Relaxed point defects in BeGeAsP (Cc)

Each is one defect in a periodic cell, named by the atoms that it adds and removes. Nearby atoms may have rearranged, and its site needn't be the most stable one. Unless it was free, the lattice is the bulk crystal's, which may come from another functional.

Ru in place of one Ge atom (As12Be12Ge11P12Ru, charge -2), loosely relaxed in r2SCAN:
48
Lattice="3.7375 -7.4854 -5.3055 3.7471 -7.4854 5.305 -7.4846 -7.4854 0.0005" pbc="T T T"
As -0.098 -12.055 -3.983
P 0.142 -8.537 -3.969
As 3.642 -8.316 -3.962
P -3.789 -12.29 -3.852
Be -1.947 -12.267 -2.67
Ge 1.963 -12.171 -2.667
Ge -1.791 -8.382 -2.657
Ge -1.798 -15.867 -2.647
Be 1.872 -8.662 -2.628
Ru 2.007 -4.632 -2.374
As 1.779 -6.809 -1.478
P -5.442 -10.05 -1.386
As -1.92 -17.886 -1.32
As 1.818 -14.173 -1.329
P -1.743 -13.949 -1.306
P 5.734 -13.942 -1.305
As -1.938 -10.412 -1.341
P 2.059 -10.302 -1.277
P -1.743 -6.453 -1.323
Be 3.724 -17.718 -0.012
Ge -3.732 -14.116 -0.048
Be 0.001 -13.98 -0.008
Ge 0.098 -10.343 -0.008
Be -3.773 -10.192 -0.018
Ge -3.68 -6.58 -0.01
Be 0.012 -6.501 -0.045
Ge 0.156 -2.807 -0.04
Be -0.056 -21.427 0.06
Ge 0.095 -17.871 0.063
Ge 3.83 -14.021 0.073
Be 3.789 -10.271 0.066
As -0.073 -15.783 1.327
P 0.16 -12.253 1.333
As -3.828 -12.055 1.288
P -3.603 -8.496 1.33
P 3.889 -8.511 1.341
As -0.06 -8.309 1.309
P 0.155 -4.772 1.28
As 3.873 -12.026 1.492
Be 1.907 -12.216 2.649
Ge -1.796 -12.075 2.64
Be -1.876 -8.483 2.645
Be 1.863 -4.753 2.65
Be -1.892 -15.854 2.671
Ge 1.962 -8.375 2.658
As -1.977 -14.056 3.99
As 1.821 -10.394 3.987
P -1.743 -10.156 3.971

Ru in place of one Ge atom (As12Be12Ge11P12Ru), loosely relaxed in r2SCAN:
48
Lattice="3.7375 -7.4854 -5.3055 3.7471 -7.4854 5.305 -7.4846 -7.4854 0.0005" pbc="T T T"
P -3.626 -12.246 -3.965
As -0.069 -12.051 -3.979
P 0.136 -8.521 -3.97
As 3.66 -8.314 -3.969
Ge -1.795 -15.857 -2.644
Be -1.892 -12.251 -2.643
Ge 1.954 -12.123 -2.641
Be 1.851 -8.518 -2.641
Ge -1.79 -8.388 -2.647
Ru 2.022 -4.638 -2.641
As 1.808 -6.638 -1.366
As -1.944 -17.884 -1.337
As 1.804 -14.141 -1.322
P -1.735 -13.941 -1.305
As -1.931 -10.411 -1.329
P -5.48 -10.254 -1.346
P 2.022 -10.213 -1.282
P -1.742 -6.462 -1.316
Be -0.033 -21.476 0.021
Ge 0.082 -17.813 -0.006
Be 3.727 -17.716 0.007
Ge -3.672 -14.069 0.014
Ge 3.824 -14.063 0.024
Be -0.005 -13.974 0.011
Ge 0.087 -10.342 0.014
Be -3.751 -10.231 0.007
Be 3.755 -10.219 0.028
Ge -3.663 -6.589 0.015
Be -0.032 -6.477 0.002
Ge 0.083 -2.85 0.001
As -0.068 -15.795 1.333
P 0.151 -12.261 1.344
As -3.811 -12.043 1.338
P -3.607 -8.516 1.331
P 3.88 -8.507 1.342
As -0.058 -8.311 1.321
P 0.139 -4.773 1.331
As 3.756 -12.042 1.399
Be -1.878 -15.984 2.651
Be 1.859 -12.232 2.676
Ge -1.786 -12.122 2.663
Be -1.884 -8.47 2.655
Ge 1.955 -8.38 2.667
Be 1.867 -4.758 2.662
As -1.944 -14.145 3.998
As 1.804 -10.405 3.98
P -1.719 -10.191 3.978
P 2.007 -6.46 4

Ru in place of one Ge atom (As12Be12Ge11P12Ru, charge +2), loosely relaxed in r2SCAN:
48
Lattice="3.7375 -7.4854 -5.3055 3.7471 -7.4854 5.305 -7.4846 -7.4854 0.0005" pbc="T T T"
P -3.582 -12.25 -3.978
As -0.06 -12.039 -3.979
P 0.157 -8.533 -3.965
As 3.696 -8.321 -3.958
Be 1.861 -8.534 -2.661
Ge -1.775 -15.846 -2.629
Be -1.879 -12.248 -2.62
Ge 1.953 -12.117 -2.645
Ge -1.769 -8.394 -2.643
Ru 2.066 -4.619 -2.647
As 1.852 -6.596 -1.374
As -1.897 -17.906 -1.336
As 1.853 -14.147 -1.337
P -1.69 -13.93 -1.3
As -1.897 -10.418 -1.31
P -5.462 -10.263 -1.327
P 2.053 -10.205 -1.289
P -1.715 -6.471 -1.319
Be -0.014 -21.481 0.02
Ge 0.122 -17.814 -0.011
Be 3.756 -17.715 -0.006
Ge -3.642 -14.061 0.018
Ge 3.847 -14.083 0.024
Be 0.013 -13.982 0.016
Ge 0.104 -10.342 0.034
Be -3.744 -10.199 0.018
Be 3.745 -10.189 0.025
Ge -3.638 -6.576 0.017
Be -0.036 -6.497 0.005
Ge 0.094 -2.85 0.012
As -0.031 -15.795 1.329
P 0.212 -12.277 1.328
P -3.584 -8.507 1.339
P 3.909 -8.498 1.335
As -0.022 -8.309 1.322
P 0.174 -4.792 1.312
As -3.775 -12.028 1.351
As 3.859 -12.043 1.366
Be -1.858 -15.983 2.638
Be 1.864 -12.232 2.692
Ge -1.753 -12.125 2.668
Be -1.872 -8.479 2.653
Ge 1.974 -8.393 2.667
Be 1.836 -4.775 2.679
As -1.91 -14.153 4.002
As 1.837 -10.415 3.977
P -1.675 -10.194 3.969
P 2.055 -6.473 3.992

Ru in place of one Ge atom (As12Be12Ge11P12Ru, charge -4, atomic moments summing to 1.2 μB), loosely relaxed in r2SCAN:
48
Lattice="3.7375 -7.4854 -5.3055 3.7471 -7.4854 5.305 -7.4846 -7.4854 0.0005" pbc="T T T"
As -0.048 -12 -3.994
P 0.149 -8.501 -3.978
As 3.658 -8.299 -3.962
P -3.488 -12.333 -3.917
Ru 1.999 -4.597 -2.848
Ge 2.005 -12.122 -2.675
Ge -1.787 -15.88 -2.627
Be -1.812 -12.255 -2.65
Be 1.856 -8.491 -2.631
Ge -1.783 -8.387 -2.64
As 1.784 -6.562 -1.495
As 1.799 -14.162 -1.373
P -5.4 -10.323 -1.4
As -1.918 -17.908 -1.281
P -1.727 -13.937 -1.298
P 5.756 -13.919 -1.262
As -1.939 -10.435 -1.321
P 2.037 -10.186 -1.328
P -1.737 -6.441 -1.311
Be 0.038 -6.465 -0.054
Be 0.03 -21.466 0.035
Be 3.745 -17.677 -0.021
Ge -3.744 -14.106 -0.047
Be 0.005 -13.994 -0.012
Ge 0.11 -10.342 0.004
Be -3.79 -10.234 0.008
Be 3.716 -10.237 0.041
Ge -3.668 -6.578 0.02
Ge 0.203 -2.816 -0.041
Ge 0.159 -17.901 0.052
Ge 3.796 -13.99 0.073
As -0.054 -15.803 1.305
P 0.115 -12.281 1.335
As -3.844 -12.059 1.309
P -3.592 -8.523 1.326
As -0.038 -8.289 1.291
P 0.191 -4.775 1.309
As 3.597 -11.986 1.413
P 3.912 -8.54 1.36
Be -1.866 -8.474 2.611
Be -1.835 -16.051 2.671
Be 1.786 -12.231 2.662
Ge -1.809 -12.118 2.654
Ge 1.984 -8.369 2.686
Be 1.88 -4.751 2.675
As -1.916 -14.183 3.946
P -1.698 -10.151 3.947
As 1.826 -10.399 3.989

Ru in place of one Ge atom (As12Be12Ge11P12Ru, charge -3, atomic moments summing to 0.6 μB), loosely relaxed in r2SCAN:
48
Lattice="3.7375 -7.4854 -5.3055 3.7471 -7.4854 5.305 -7.4846 -7.4854 0.0005" pbc="T T T"
As -0.103 -12.038 -3.983
P 0.144 -8.527 -3.976
As 3.649 -8.316 -3.97
P -3.71 -12.311 -3.851
Be -1.921 -12.268 -2.66
Ge 1.983 -12.173 -2.695
Ge -1.787 -8.383 -2.658
Ge -1.797 -15.872 -2.646
Be 1.879 -8.647 -2.639
Ru 2.027 -4.635 -2.437
As 1.79 -6.789 -1.49
As 1.818 -14.178 -1.359
P -5.418 -10.091 -1.373
As -1.918 -17.888 -1.311
P -1.734 -13.952 -1.304
P 5.727 -13.932 -1.286
As -1.938 -10.419 -1.334
P 2.064 -10.293 -1.31
P -1.738 -6.446 -1.327
Ge -3.737 -14.119 -0.055
Be 0.027 -6.49 -0.062
Ge 0.168 -2.811 -0.06
Be 3.719 -17.71 -0.021
Be 0.011 -13.988 -0.018
Ge 0.115 -10.347 -0.019
Be -3.776 -10.196 -0.003
Ge -3.681 -6.568 -0.014
Be -0.034 -21.428 0.052
Ge 0.119 -17.885 0.062
Ge 3.805 -13.991 0.093
Be 3.762 -10.269 0.062
As -0.067 -15.787 1.315
P 0.147 -12.26 1.324
As -3.839 -12.056 1.294
P -3.6 -8.487 1.327
P 3.901 -8.52 1.348
As -0.043 -8.306 1.294
P 0.187 -4.773 1.274
As 3.821 -12.006 1.504
Be 1.878 -12.212 2.64
Ge -1.803 -12.086 2.634
Be -1.868 -8.482 2.622
Be -1.873 -15.899 2.67
Ge 1.974 -8.365 2.663
Be 1.874 -4.749 2.662
P -1.737 -10.153 3.949
As -1.968 -14.089 3.97
As 1.812 -10.391 3.98

Ru in place of one Ge atom (As12Be12Ge11P12Ru, charge -1, atomic moments summing to 0.7 μB), loosely relaxed in r2SCAN:
48
Lattice="3.7375 -7.4854 -5.3055 3.7471 -7.4854 5.305 -7.4846 -7.4854 0.0005" pbc="T T T"
As -0.085 -12.054 -3.981
P 0.138 -8.53 -3.969
As 3.648 -8.313 -3.963
P -3.698 -12.271 -3.924
Be -1.92 -12.257 -2.656
Ge 1.957 -12.149 -2.656
Ge -1.792 -8.389 -2.653
Ge -1.799 -15.862 -2.646
Be 1.858 -8.584 -2.629
Ru 2.008 -4.622 -2.526
As 1.794 -6.723 -1.418
As -1.934 -17.886 -1.328
As 1.81 -14.158 -1.326
P -1.743 -13.945 -1.305
As -1.938 -10.412 -1.33
P 2.036 -10.259 -1.282
P -5.456 -10.137 -1.343
P -1.741 -6.459 -1.321
Be -0.035 -21.455 0.034
Ge 0.087 -17.842 0.028
Be 3.729 -17.719 -0.002
Ge -3.703 -14.091 -0.014
Ge 3.828 -14.053 0.039
Be -0.004 -13.976 0.001
Ge 0.091 -10.341 0.005
Be -3.76 -10.204 0.006
Be 3.768 -10.246 0.044
Ge -3.667 -6.586 0.003
Be -0.01 -6.488 -0.022
Ge 0.121 -2.826 -0.014
As -0.072 -15.79 1.327
P 0.153 -12.256 1.339
As -3.819 -12.048 1.314
P -3.602 -8.501 1.339
P 3.887 -8.51 1.341
As -0.057 -8.31 1.319
P 0.146 -4.772 1.306
As 3.799 -12.052 1.425
Be -1.879 -15.922 2.666
Be 1.882 -12.227 2.66
Ge -1.792 -12.097 2.652
Be -1.878 -8.477 2.656
Ge 1.962 -8.378 2.662
Be 1.865 -4.755 2.655
As -1.953 -14.1 3.989
As 1.816 -10.401 3.981
P -1.732 -10.176 3.98
P 2.006 -6.458 3.998

Ru in place of one Ge atom (As12Be12Ge11P12Ru, charge +1, atomic moments summing to 0.7 μB), loosely relaxed in r2SCAN:
48
Lattice="3.7375 -7.4854 -5.3055 3.7471 -7.4854 5.305 -7.4846 -7.4854 0.0005" pbc="T T T"
P -3.617 -12.239 -3.976
As -0.082 -12.042 -3.979
P 0.132 -8.521 -3.966
As 3.662 -8.314 -3.961
Ge -1.798 -15.849 -2.635
Be -1.899 -12.245 -2.627
Ge 1.939 -12.116 -2.641
Be 1.841 -8.525 -2.65
Ge -1.792 -8.391 -2.642
Ru 2.034 -4.63 -2.64
As 1.818 -6.614 -1.362
As -1.941 -17.888 -1.332
As 1.809 -14.139 -1.326
P -1.73 -13.933 -1.299
As -1.932 -10.41 -1.316
P -5.489 -10.259 -1.34
P 2.021 -10.206 -1.279
P -1.74 -6.461 -1.321
Be -0.042 -21.476 0.022
Ge 0.083 -17.799 -0.008
Be 3.722 -17.712 0.004
Ge -3.666 -14.06 0.024
Ge 3.819 -14.069 0.025
Be -0.009 -13.971 0.015
Ge 0.081 -10.334 0.024
Be -3.761 -10.212 0.013
Be 3.739 -10.196 0.03
Ge -3.663 -6.578 0.013
Be -0.05 -6.482 0.005
Ge 0.073 -2.846 0.007
As -0.064 -15.786 1.336
P 0.165 -12.261 1.337
As -3.815 -12.031 1.348
P -3.612 -8.505 1.334
P 3.877 -8.498 1.346
As -0.056 -8.306 1.325
P 0.138 -4.776 1.321
As 3.797 -12.039 1.393
Be -1.881 -15.979 2.648
Be 1.846 -12.223 2.686
Ge -1.785 -12.12 2.663
Be -1.894 -8.468 2.655
Ge 1.949 -8.377 2.671
Be 1.838 -4.759 2.67
As -1.945 -14.141 4.004
As 1.803 -10.403 3.981
P -1.715 -10.19 3.976
P 2.01 -6.457 3.999
